Relaxed structures from a DFT study of Cl on O's site in amorphous InGaZnO4 of low density (5.24 g/cm³)

They can include metastable forms and reference structures, such as a clean host or a free molecule. Learned potentials proposed many of the starting structures, and made any amorphous part.

A periodic cell (1 Cl, 24 Ga, 24 In, 95 O and 24 Zn atoms, charge +1), relaxed in r2SCAN:
168
Lattice="13.4327 0 0 0 13.4327 0 0 0 13.4327" pbc="T T T"
O 2.942 0.322 0.103
O 3.777 6.269 0.096
O 1.685 2.847 0.33
Zn 7.125 12.671 0.424
Ga 3.384 2.069 0.592
Zn 7.337 3.829 0.57
In 5.729 6.981 0.715
In 1.465 9.942 0.839
O 13.143 5.147 0.903
In 9.771 6.147 0.898
O 10.031 8.19 1.026
O 12.769 9.575 1.003
In 4.138 12.675 1.439
O 3.225 10.716 1.512
Ga 0.966 3.99 1.583
In 12.997 7.274 1.579
O 8.324 5.13 1.764
Zn 2.904 6.619 1.802
O 7.144 7.981 1.876
Ga 8.706 8.89 2.024
O 4.221 1.4 2.074
O 6.94 2.883 2.219
O 1.481 7.904 2.167
O 6.504 13.207 2.176
O 2.23 4.913 2.515
O 11.244 6.099 2.548
Ga 5.931 1.515 2.731
O 13.227 3.092 2.708
Zn 11.707 4.221 2.688
O 4.592 7.357 2.664
O 8.492 10.55 2.712
Ga 12.519 10.157 2.751
O 5.555 10.377 2.841
Ga 5.91 8.613 3.073
O 0.85 10.65 3.05
O 10.16 3.332 3.263
Ga 3.762 10.576 3.276
O 12.371 8.374 3.413
In 8.132 4.037 3.511
O 3.46 12.421 3.513
O 11.313 11.207 3.568
In 6.952 11.746 3.584
O 9.274 8.155 3.83
Ga 10.934 7.327 3.941
Zn 1.386 8.845 3.85
O 0.107 0.213 4.03
Zn 1.471 12.265 4.058
Ga 0.103 2.038 4.201
Zn 2.072 4.519 4.345
O 5.848 1.228 4.537
O 3.337 9.282 4.491
In 9.661 10.316 4.464
Zn 11.95 12.738 4.61
Ga 10.304 2.262 4.723
O 7.035 5.294 4.716
O 1.689 2.692 4.813
O 6.239 8.268 4.834
O 10.36 0.423 4.965
Zn 7.761 7.061 4.969
Zn 4.365 13.314 5.012
O 8.495 2.657 5.143
In 4.346 7.439 5.095
O 8.389 11.802 5.183
O 12.074 2.601 5.311
O 5.662 11.88 5.295
O 4.036 5.416 5.428
O 1.111 5.536 5.743
O 11.308 6.861 5.67
O 0.987 8.751 5.677
Ga 6.994 1.875 5.816
O 2.07 11.703 5.837
In 13.304 7.146 6.09
Zn 5.913 4.912 6.22
O 10.294 9.651 6.289
O 12.343 11.863 6.367
Ga 7.036 12.079 6.441
Zn 2.015 1.844 6.495
Ga 9.513 0.234 6.571
O 3.695 0.724 6.579
In 2.644 9.807 6.586
O 8.4 6.976 6.734
O 7.656 0.424 6.803
O 5.966 3.002 6.867
In 2.722 5.173 7.021
Zn 10.076 7.824 6.958
O 3.712 8.003 7.054
O 0.498 0.948 7.244
Ga 11.06 10.972 7.272
In 0.703 12.253 7.271
O 10.117 1.842 7.415
In 12.319 2.244 7.363
O 3.004 3.228 7.524
Ga 4.487 2.162 7.575
O 10.007 12.4 7.831
O 7.162 11.242 8.001
O 5.827 5.777 8.066
O 3.883 10.976 8.143
O 12.945 7.528 8.161
O 1.143 10.147 8.17
Zn 3.575 12.959 8.209
O 12.894 3.927 8.497
In 7.478 7.108 8.546
O 2.209 6.025 8.777
O 11.533 9.993 8.768
Zn 5.625 10.387 8.76
O 9.471 8.007 8.93
Ga 13.203 9.195 8.903
O 4.422 1.086 9.049
Ga 9.168 2.192 8.964
In 4.198 7.376 9.022
O 1.775 12.645 9.042
Zn 8.332 12.185 9.122
In 0.066 5.815 9.176
Zn 6.586 4.316 9.252
O 12.151 1.537 9.401
O 6.077 8.472 9.353
O 7.503 2.63 9.512
Zn 10.93 13.371 9.587
Zn 0.355 0.428 9.717
In 2.501 10.662 9.817
O 9.063 0.46 9.866
Ga 10.116 9.466 9.876
O 12.457 12.375 10.029
O 10.105 3.265 10.123
Ga 11.929 3.358 10.053
O 8.168 5.663 10.07
O 11.722 5.488 10.276
O 9.277 11.015 10.342
O 5.094 3.939 10.357
O 3.4 8.877 10.367
Zn 2.491 5.065 10.509
In 10.001 6.598 10.568
O 6.01 11.088 10.584
O 0.188 9.469 10.686
In 4.324 2.102 10.842
O 2.415 3.207 10.912
O 3.918 6.371 10.905
O 0.822 6.039 11.166
O 3.292 12.053 11.244
In 7.677 1.256 11.346
Zn 8.821 4.171 11.345
O 10.554 8.462 11.322
Zn 5.989 9.322 11.257
O 5.718 0.595 11.45
O 0.994 0.799 11.527
In 12.723 11.18 11.633
Ga 5.108 12.282 11.615
O 12.87 3.366 11.686
Zn 0.574 7.898 11.798
Ga 1.073 2.577 11.977
Ga 3.546 7.836 12.088
Ga 9.317 11.481 12.127
In 4.803 4.859 12.197
In 12.473 5.363 12.317
Ga 1.99 12.885 12.273
O 8.054 2.892 12.497
O 10.178 5.422 12.457
O 8.451 13.024 12.581
O 5.231 8.373 12.651
O 10.974 10.983 12.69
O 0.916 11.518 12.846
O 4.508 2.883 12.88
O 2.031 8.499 12.868
O 12.471 7.382 12.986
Cl 7.906 9.95 13.031
O 6.541 5.399 13.131
Zn 11.206 9.007 13.112
O 5.418 12.003 13.395

A periodic cell (1 Cl, 24 Ga, 24 In, 95 O and 24 Zn atoms, charge +1), relaxed in HSE06:
168
Lattice="13.4327 0 0 0 13.4327 0 0 0 13.4327" pbc="T T T"
O 3.741 6.258 0.063
O 2.886 0.299 0.167
O 1.695 2.843 0.318
Zn 7.135 12.675 0.443
Ga 3.384 2.041 0.595
Zn 7.339 3.82 0.565
In 5.708 6.982 0.693
In 1.473 9.922 0.846
O 13.113 5.12 0.871
In 9.788 6.134 0.894
O 10.019 8.163 1.028
O 12.782 9.564 0.996
Ga 0.933 3.967 1.543
O 3.219 10.705 1.532
In 4.113 12.661 1.452
In 13.009 7.247 1.57
O 8.364 5.097 1.747
Zn 2.91 6.594 1.803
O 7.152 7.96 1.858
Ga 8.705 8.858 2.037
O 4.256 1.37 2.053
O 6.931 2.881 2.22
O 1.474 7.882 2.162
O 6.566 13.196 2.207
O 2.148 4.918 2.508
O 11.253 6.073 2.546
Zn 11.669 4.177 2.647
O 4.604 7.36 2.56
Ga 5.955 1.492 2.729
O 13.213 3.078 2.692
Ga 12.528 10.124 2.742
O 8.505 10.518 2.714
O 5.563 10.354 2.844
Ga 5.898 8.579 3.038
O 0.854 10.616 3.051
O 10.138 3.263 3.208
Ga 3.783 10.566 3.286
O 12.386 8.341 3.396
In 8.137 4.018 3.491
O 3.463 12.406 3.519
O 11.318 11.158 3.565
In 6.968 11.706 3.58
O 9.302 8.135 3.831
Zn 1.411 8.828 3.849
Ga 10.955 7.303 3.933
O 0.07 0.169 3.963
Zn 1.463 12.246 4.034
Ga 0.054 1.979 4.168
Zn 1.785 4.5 4.292
O 5.849 1.241 4.533
O 3.358 9.282 4.511
In 9.668 10.29 4.46
Zn 11.931 12.7 4.603
Ga 10.289 2.225 4.682
O 7.126 5.269 4.747
O 1.627 2.665 4.763
O 6.271 8.271 4.793
O 10.353 0.398 4.978
Zn 7.788 7.053 4.968
Zn 4.394 13.315 5.003
O 8.506 2.639 5.126
O 8.386 11.748 5.171
O 12.044 2.584 5.279
In 4.409 7.552 5.252
O 5.685 11.882 5.282
O 4.159 5.56 5.566
O 1.09 5.551 5.749
O 11.323 6.866 5.67
O 1.032 8.711 5.684
Ga 7.004 1.873 5.804
O 2.032 11.7 5.834
In 13.296 7.169 6.113
Zn 5.978 4.935 6.26
O 10.307 9.655 6.286
Zn 2.025 1.843 6.439
O 12.342 11.851 6.375
Ga 7.057 12.072 6.427
Ga 9.528 0.255 6.596
O 3.697 0.729 6.56
In 2.608 9.847 6.612
O 7.673 0.416 6.775
O 8.375 7.041 6.754
O 5.98 2.996 6.851
In 2.728 5.168 6.978
Zn 10.073 7.834 6.96
O 0.464 0.961 7.098
O 3.76 8.147 7.146
In 12.321 2.257 7.334
Ga 11.055 10.972 7.276
In 0.688 12.299 7.252
O 10.125 1.851 7.436
O 3.006 3.233 7.449
Ga 4.489 2.177 7.535
O 10.016 12.405 7.838
O 7.151 11.271 8.004
O 5.88 5.807 8.119
O 12.962 7.547 8.17
O 1.142 10.168 8.209
O 3.88 11.034 8.157
Zn 3.557 13.006 8.216
O 12.871 3.94 8.469
In 7.5 7.131 8.58
O 2.188 6.009 8.726
O 11.528 10.002 8.774
Zn 5.624 10.414 8.774
O 9.49 8.009 8.946
Ga 13.199 9.214 8.93
O 4.404 1.138 9.029
Ga 9.173 2.201 8.979
O 1.74 12.682 9.018
In 4.225 7.409 9.056
Zn 8.35 12.18 9.124
In 0.059 5.819 9.16
Zn 6.623 4.362 9.333
O 12.185 1.532 9.365
O 6.097 8.493 9.376
O 7.523 2.652 9.537
Zn 10.931 13.394 9.604
Zn 0.332 0.397 9.789
In 2.532 10.698 9.807
O 9.058 0.471 9.87
Ga 10.124 9.468 9.892
Ga 11.953 3.346 10.031
O 10.139 3.247 10.131
O 8.199 5.678 10.098
O 12.421 12.389 10.13
O 11.723 5.497 10.263
O 5.105 3.965 10.391
O 3.385 8.902 10.372
O 9.268 11.006 10.359
Zn 2.486 5.084 10.469
In 10.016 6.604 10.575
O 5.973 11.1 10.606
O 0.116 9.46 10.719
In 4.337 2.13 10.82
O 2.425 3.224 10.895
O 3.904 6.385 10.889
O 0.81 6.047 11.136
O 3.271 12.089 11.246
In 7.677 1.26 11.349
O 10.525 8.459 11.339
Zn 6.01 9.331 11.272
O 5.719 0.612 11.409
Zn 8.89 4.153 11.376
O 1.007 0.81 11.56
Ga 5.094 12.312 11.62
O 12.894 3.374 11.655
In 12.709 11.165 11.691
Zn 0.566 7.897 11.805
Ga 1.095 2.592 11.964
Ga 3.536 7.839 12.084
Ga 9.311 11.482 12.138
In 4.76 4.853 12.22
In 12.478 5.362 12.291
Ga 1.971 12.882 12.307
O 8.077 2.876 12.501
O 10.201 5.422 12.459
O 5.221 8.366 12.642
O 8.444 13.024 12.577
O 10.954 10.972 12.716
O 4.473 2.864 12.865
O 2.027 8.507 12.862
O 0.913 11.507 12.868
O 12.47 7.363 12.996
Cl 7.889 9.966 13.046
Zn 11.193 8.989 13.127
O 6.49 5.375 13.157
O 5.403 12.072 13.403

A periodic cell (24 Ga, 24 In, 96 O and 24 Zn atoms), relaxed in r2SCAN:
168
Lattice="13.4327 0 0 0 13.4327 0 0 0 13.4327" pbc="T T T"
O 3.067 0.311 0.061
O 3.87 6.258 0.125
O 1.708 2.823 0.363
Zn 7.467 3.868 0.529
Zn 7.225 12.458 0.47
Ga 3.428 2.077 0.582
In 5.785 6.969 0.741
In 1.509 9.948 0.872
O 13.174 5.135 0.976
In 9.674 6.399 1.036
O 9.981 8.431 1.002
O 12.828 9.595 1.048
Ga 8.507 9.442 1.314
In 4.218 12.653 1.437
O 3.295 10.707 1.521
Ga 1.005 3.967 1.638
In 13.063 7.255 1.64
O 7.245 8.14 1.7
O 8.324 5.162 1.784
Zn 2.981 6.602 1.807
O 4.274 1.403 2.056
O 7.062 2.815 2.149
O 6.473 13.14 2.142
O 1.564 7.896 2.191
O 2.277 4.904 2.541
Zn 11.711 4.241 2.6
O 11.244 6.139 2.555
Ga 5.995 1.5 2.682
O 13.22 3.062 2.707
O 4.725 7.368 2.696
O 8.478 10.61 2.705
Ga 12.543 10.129 2.8
O 5.632 10.352 2.879
Ga 6.119 8.6 3.078
O 0.884 10.643 3.078
O 10.21 3.313 3.269
Ga 3.837 10.548 3.288
In 8.184 4.002 3.486
O 12.437 8.338 3.453
O 3.504 12.402 3.512
O 11.296 11.115 3.63
In 6.982 11.771 3.651
Zn 1.428 8.836 3.876
Ga 10.993 7.292 4.03
O 9.325 8.021 4.03
O 0.107 0.178 4.064
Zn 1.506 12.249 4.082
Ga 0.105 2.016 4.202
Zn 2.192 4.507 4.395
In 9.616 10.114 4.428
O 5.897 1.213 4.495
O 3.382 9.277 4.511
O 7.05 5.266 4.639
Zn 11.935 12.68 4.612
Ga 10.332 2.233 4.733
O 1.708 2.667 4.777
O 6.352 8.218 4.843
O 10.344 0.383 4.947
Zn 7.889 6.985 5.005
In 4.425 7.425 5.024
Zn 4.387 13.319 5.003
O 8.522 2.64 5.142
O 12.091 2.554 5.343
O 4.041 5.383 5.32
O 8.394 11.642 5.263
O 5.677 11.894 5.332
O 11.416 6.794 5.743
O 0.99 8.785 5.693
Ga 7.035 1.822 5.805
O 1.194 5.532 5.785
O 2.104 11.691 5.866
Zn 5.911 4.86 6.087
In 13.391 7.133 6.154
O 10.319 9.581 6.314
O 12.327 11.879 6.408
Zn 1.995 1.892 6.496
Ga 7.039 11.998 6.513
Ga 9.54 0.159 6.574
O 3.673 0.703 6.564
In 2.669 9.776 6.611
O 7.686 0.371 6.778
O 8.504 6.746 6.777
O 5.988 2.938 6.877
In 2.846 5.295 7.042
Zn 10.11 7.744 6.998
O 3.613 7.846 6.979
O 0.519 0.966 7.288
Ga 11.057 10.919 7.274
In 0.709 12.256 7.269
O 10.138 1.78 7.407
In 12.327 2.25 7.408
O 3.052 3.285 7.443
Ga 4.453 2.126 7.541
O 5.793 5.656 7.913
O 10 12.345 7.869
O 7.057 11.307 8.138
O 13.007 7.53 8.222
O 1.134 10.151 8.17
O 3.921 10.93 8.205
Zn 3.596 12.905 8.189
O 12.881 3.933 8.544
In 7.479 7.011 8.513
O 2.237 6.022 8.83
O 11.543 10.006 8.819
Ga 9.191 2.155 8.944
Zn 6.356 4.096 8.909
O 4.383 1.086 9.046
In 4.177 7.404 9.01
O 9.481 7.972 8.956
O 6.022 8.36 9.032
Ga 13.211 9.206 8.952
Zn 5.666 10.26 9.025
O 1.776 12.649 9.042
In 0.074 5.804 9.238
Zn 8.356 12.137 9.189
O 12.145 1.551 9.447
O 7.538 2.694 9.498
Zn 10.941 13.37 9.624
Zn 0.364 0.439 9.739
In 2.471 10.672 9.824
O 9.06 0.457 9.876
Ga 10.11 9.423 9.892
O 10.074 3.281 10.085
Ga 11.896 3.397 10.108
O 8.16 5.759 10.126
O 12.467 12.397 10.102
O 5.099 3.942 10.322
O 11.717 5.477 10.346
O 3.358 8.881 10.34
O 9.217 10.93 10.429
Zn 2.52 5.133 10.589
In 9.979 6.575 10.72
O 0.252 9.513 10.724
In 4.281 2.137 10.832
O 6.061 11.07 10.773
O 2.398 3.255 10.927
O 3.989 6.426 10.937
Zn 8.417 4.081 10.981
O 0.837 6.051 11.215
O 3.277 12.074 11.238
In 7.715 1.182 11.419
O 10.606 8.468 11.353
O 5.705 0.655 11.459
O 1.03 0.834 11.544
Ga 5.073 12.378 11.563
O 12.857 3.392 11.742
In 12.722 11.186 11.694
Zn 0.699 7.918 11.828
Ga 1.066 2.616 12.003
Ga 3.682 7.971 12.043
In 4.886 4.891 12.171
Ga 9.276 11.394 12.215
Ga 1.996 12.906 12.297
O 8.04 2.918 12.411
In 12.448 5.407 12.401
Zn 6.21 10.046 12.409
O 8.487 13.025 12.604
O 10.289 5.636 12.662
O 10.973 10.976 12.745
O 5.309 8.469 12.768
O 4.512 2.924 12.857
O 2.155 8.558 12.88
O 0.928 11.554 12.9
O 12.623 7.434 13.04
O 6.619 5.425 13.107
Zn 11.319 8.991 13.125
O 8.004 10.451 13.269
O 5.457 11.87 13.329

A periodic cell (1 Cl, 24 Ga, 24 In, 95 O and 24 Zn atoms, charge -1), relaxed in r2SCAN:
168
Lattice="13.4327 0 0 0 13.4327 0 0 0 13.4327" pbc="T T T"
O 5.444 11.974 0.019
O 2.945 0.289 0.149
O 3.735 6.314 0.1
O 1.657 2.822 0.356
Zn 7.126 12.725 0.493
Ga 3.353 2.043 0.626
Zn 7.313 3.892 0.588
In 5.71 7.145 0.582
O 13.056 5.077 0.947
In 1.442 9.941 0.862
In 9.511 6.524 0.966
O 9.95 8.508 0.993
Ga 8.473 9.696 0.972
O 12.79 9.519 1.075
O 7.223 8.314 1.477
O 3.196 10.717 1.532
In 4.156 12.662 1.491
Ga 0.923 3.956 1.602
In 13.004 7.241 1.638
O 8.314 5.174 1.772
Zn 2.979 6.619 1.85
O 4.175 1.419 2.128
O 6.913 2.92 2.24
O 1.511 7.86 2.207
O 6.454 13.262 2.216
Zn 11.616 4.257 2.509
O 2.172 4.915 2.532
O 11.167 6.167 2.484
O 4.747 7.456 2.606
O 8.35 10.568 2.633
O 13.16 3.093 2.733
Ga 5.887 1.57 2.769
Ga 12.49 10.088 2.816
O 5.554 10.428 2.849
Ga 6.176 8.702 2.933
O 0.817 10.623 3.103
O 10.147 3.317 3.233
Ga 3.775 10.545 3.279
In 8.133 4.07 3.513
O 12.406 8.305 3.509
O 3.448 12.4 3.546
O 11.222 11.103 3.577
In 6.942 11.793 3.623
Zn 1.399 8.818 3.875
O 0.016 0.155 4.005
Ga 10.929 7.261 3.998
O 9.272 7.99 3.996
Zn 1.439 12.244 4.079
Ga 0.007 1.978 4.194
Zn 1.801 4.486 4.324
In 9.525 10.085 4.322
O 3.339 9.283 4.509
O 5.815 1.25 4.567
Zn 11.849 12.656 4.585
Ga 10.272 2.246 4.701
O 6.395 8.339 4.713
O 1.597 2.644 4.788
O 7.069 5.291 4.769
O 10.306 0.407 4.989
Zn 7.844 7.039 5.001
In 4.505 7.531 5.024
O 8.486 2.662 5.141
Zn 4.351 13.298 5.052
O 8.38 11.645 5.195
O 12.021 2.566 5.337
O 5.67 11.901 5.354
O 4.18 5.539 5.463
O 11.318 6.766 5.733
O 0.999 8.748 5.703
Ga 6.993 1.87 5.833
O 1.1 5.562 5.75
O 2.05 11.715 5.861
In 13.28 7.178 6.116
O 10.287 9.594 6.223
Zn 5.967 4.948 6.301
O 12.284 11.882 6.369
Zn 1.993 1.874 6.491
Ga 7.082 12.023 6.477
Ga 9.521 0.226 6.635
O 3.666 0.743 6.595
In 2.639 9.81 6.606
O 7.664 0.395 6.769
O 8.365 6.927 6.82
O 5.98 2.997 6.893
In 2.788 5.279 6.956
Zn 10.033 7.81 6.972
O 3.754 8.023 7.014
O 0.48 0.954 7.227
Ga 10.983 10.938 7.206
In 0.651 12.252 7.276
In 12.288 2.227 7.392
O 3.01 3.298 7.424
O 10.097 1.825 7.489
Ga 4.465 2.199 7.571
O 9.952 12.345 7.866
O 5.813 5.763 8.15
O 1.079 10.175 8.128
O 7.138 11.254 8.076
O 12.922 7.553 8.194
O 3.841 10.999 8.185
Zn 3.532 12.981 8.231
O 12.835 3.924 8.516
In 7.475 7.09 8.637
O 2.162 6.02 8.74
O 11.488 10.041 8.751
Zn 5.577 10.412 8.813
Ga 13.148 9.237 8.918
Ga 9.14 2.142 9.046
In 4.18 7.365 8.996
O 9.451 8.032 8.991
O 4.34 1.14 9.059
O 1.737 12.652 9.054
In 13.429 5.817 9.188
O 6.014 8.475 9.3
Zn 8.331 12.066 9.291
O 12.152 1.529 9.435
Zn 6.643 4.307 9.371
O 7.456 2.537 9.553
Zn 10.909 13.347 9.663
Zn 0.343 0.428 9.758
In 2.4 10.657 9.836
O 9.057 0.403 9.917
Ga 10.141 9.479 9.943
O 8.236 5.529 9.998
Ga 11.897 3.352 10.092
O 12.455 12.382 10.057
O 10.086 3.16 10.252
O 11.649 5.433 10.318
O 3.267 8.837 10.285
O 5.114 3.945 10.432
Zn 2.441 5.115 10.494
In 9.971 6.659 10.646
O 9.168 10.884 10.576
O 0.291 9.576 10.656
O 6.039 11.038 10.655
In 4.34 2.106 10.875
O 2.416 3.262 10.944
O 3.886 6.39 10.91
O 0.756 6.063 11.157
O 11.017 8.453 11.166
Zn 6.121 9.208 11.217
O 3.281 12.012 11.277
In 7.672 1.221 11.412
O 5.689 0.554 11.467
O 1.043 0.818 11.543
Zn 8.879 4.194 11.456
O 12.857 3.374 11.722
In 12.683 11.188 11.667
Ga 5.108 12.221 11.668
Zn 0.494 7.934 11.768
Cl 8.001 7.996 11.911
Ga 1.072 2.602 11.984
Ga 3.454 7.906 12.019
In 4.712 4.866 12.253
Ga 1.992 12.87 12.304
In 12.379 5.372 12.363
O 8.021 2.898 12.537
Ga 9.135 11.235 12.46
O 10.112 5.549 12.573
O 5.054 8.565 12.632
O 8.41 12.982 12.61
O 10.975 10.959 12.731
O 1.951 8.529 12.849
O 4.469 2.867 12.916
O 0.879 11.545 12.893
O 12.511 7.356 13.053
Zn 11.28 8.994 13.095
O 6.447 5.418 13.178

A periodic cell (1 Cl, 24 Ga, 24 In, 95 O and 24 Zn atoms, charge -1), relaxed in HSE06:
168
Lattice="13.4327 0 0 0 13.4327 0 0 0 13.4327" pbc="T T T"
O 5.423 12.023 0.022
O 3.712 6.312 0.07
O 2.911 0.28 0.183
O 1.661 2.821 0.354
Zn 7.133 12.704 0.508
Ga 3.353 2.031 0.624
Zn 7.321 3.884 0.588
In 5.693 7.145 0.57
O 13.046 5.067 0.928
In 1.447 9.932 0.86
In 9.534 6.497 0.961
O 9.932 8.477 0.987
Ga 8.463 9.672 0.978
O 12.8 9.521 1.062
O 7.2 8.312 1.473
O 3.184 10.719 1.547
In 4.136 12.66 1.496
Ga 0.907 3.949 1.585
In 13.008 7.234 1.631
O 8.355 5.147 1.765
Zn 2.978 6.606 1.843
O 4.206 1.401 2.104
O 6.916 2.913 2.244
O 1.5 7.846 2.199
O 6.494 13.248 2.24
Zn 11.599 4.238 2.493
O 2.141 4.911 2.524
O 11.182 6.159 2.489
O 4.738 7.444 2.553
O 8.365 10.555 2.632
O 13.153 3.09 2.726
Ga 5.909 1.55 2.764
Ga 12.493 10.082 2.798
Ga 6.137 8.672 2.92
O 5.551 10.409 2.86
O 0.816 10.611 3.099
O 10.139 3.29 3.222
Ga 3.778 10.545 3.286
In 8.136 4.055 3.504
O 12.41 8.302 3.483
O 3.45 12.397 3.546
O 11.228 11.084 3.571
In 6.953 11.759 3.617
Zn 1.397 8.816 3.869
O -0.001 0.145 3.977
Ga 10.948 7.259 3.996
O 9.297 7.989 4.019
Zn 1.431 12.239 4.062
Ga 13.42 1.961 4.179
Zn 1.731 4.471 4.303
In 9.537 10.078 4.319
O 3.342 9.284 4.514
O 5.812 1.272 4.563
Zn 11.838 12.643 4.582
Ga 10.268 2.234 4.693
O 6.38 8.311 4.694
O 1.577 2.629 4.759
O 7.114 5.268 4.783
O 10.305 0.403 5.002
Zn 7.848 7.034 5.001
Zn 4.378 13.304 5.042
O 8.492 2.655 5.137
In 4.506 7.585 5.117
O 8.377 11.614 5.184
O 12.012 2.558 5.33
O 5.692 11.909 5.34
O 4.206 5.605 5.537
O 1.097 5.556 5.748
O 11.342 6.779 5.731
O 1.026 8.704 5.704
Ga 6.999 1.871 5.825
O 2.019 11.703 5.855
In 13.29 7.169 6.139
O 10.292 9.609 6.224
Zn 5.991 4.951 6.314
O 12.283 11.88 6.378
Zn 1.999 1.858 6.455
Ga 7.1 12.023 6.465
O 3.669 0.734 6.589
In 2.61 9.827 6.616
Ga 9.531 0.243 6.651
O 7.677 0.394 6.747
O 8.349 6.969 6.828
O 5.98 2.986 6.886
In 2.77 5.248 6.949
Zn 10.028 7.824 6.963
O 3.775 8.106 7.062
O 0.461 0.96 7.165
Ga 10.983 10.942 7.215
In 0.645 12.273 7.263
In 12.295 2.24 7.383
O 3.01 3.284 7.387
O 10.106 1.833 7.505
Ga 4.464 2.193 7.55
O 9.956 12.352 7.867
O 1.074 10.185 8.14
O 7.127 11.285 8.075
O 5.843 5.776 8.169
O 12.942 7.561 8.203
O 3.833 11.024 8.196
Zn 3.52 13.001 8.246
O 12.821 3.939 8.503
O 2.145 6.006 8.714
In 7.487 7.098 8.651
O 11.485 10.043 8.758
Zn 5.578 10.426 8.815
Ga 13.146 9.249 8.93
In 4.192 7.387 9.008
O 9.455 8.029 9.001
O 1.71 12.66 9.039
O 4.324 1.17 9.055
Ga 9.147 2.151 9.058
In 13.419 5.823 9.189
O 6.024 8.48 9.301
Zn 8.352 12.065 9.284
O 12.174 1.537 9.418
Zn 6.659 4.327 9.403
O 7.474 2.551 9.569
Zn 10.914 13.378 9.688
Zn 0.334 0.413 9.796
In 2.412 10.669 9.826
O 9.055 0.414 9.924
O 8.258 5.539 10.009
Ga 10.141 9.474 9.953
Ga 11.913 3.353 10.085
O 12.435 12.399 10.125
O 10.111 3.152 10.255
O 11.651 5.439 10.318
O 3.255 8.847 10.282
O 5.128 3.959 10.459
Zn 2.435 5.13 10.479
In 9.976 6.659 10.647
O 9.161 10.874 10.579
O 0.269 9.587 10.667
O 6.006 11.042 10.667
In 4.35 2.127 10.863
O 2.424 3.276 10.942
O 3.881 6.397 10.893
O 0.747 6.075 11.14
O 11.005 8.442 11.172
Zn 6.129 9.213 11.22
O 3.263 12.031 11.275
O 5.688 0.566 11.44
In 7.67 1.219 11.417
Zn 8.921 4.178 11.469
O 1.054 0.829 11.559
O 12.877 3.387 11.706
In 12.682 11.185 11.699
Ga 5.094 12.242 11.668
Zn 0.493 7.943 11.774
Cl 8.002 7.987 11.914
Ga 1.087 2.613 11.982
Ga 3.451 7.904 12.013
In 4.696 4.867 12.263
Ga 1.981 12.872 12.322
In 12.388 5.377 12.351
O 8.035 2.886 12.537
Ga 9.131 11.233 12.461
O 10.13 5.547 12.571
O 5.052 8.551 12.619
O 8.4 12.979 12.606
O 10.967 10.945 12.73
O 1.956 8.541 12.843
O 4.442 2.863 12.904
O 0.875 11.545 12.906
O 12.514 7.349 13.059
Zn 11.263 8.98 13.101
O 6.411 5.404 13.212
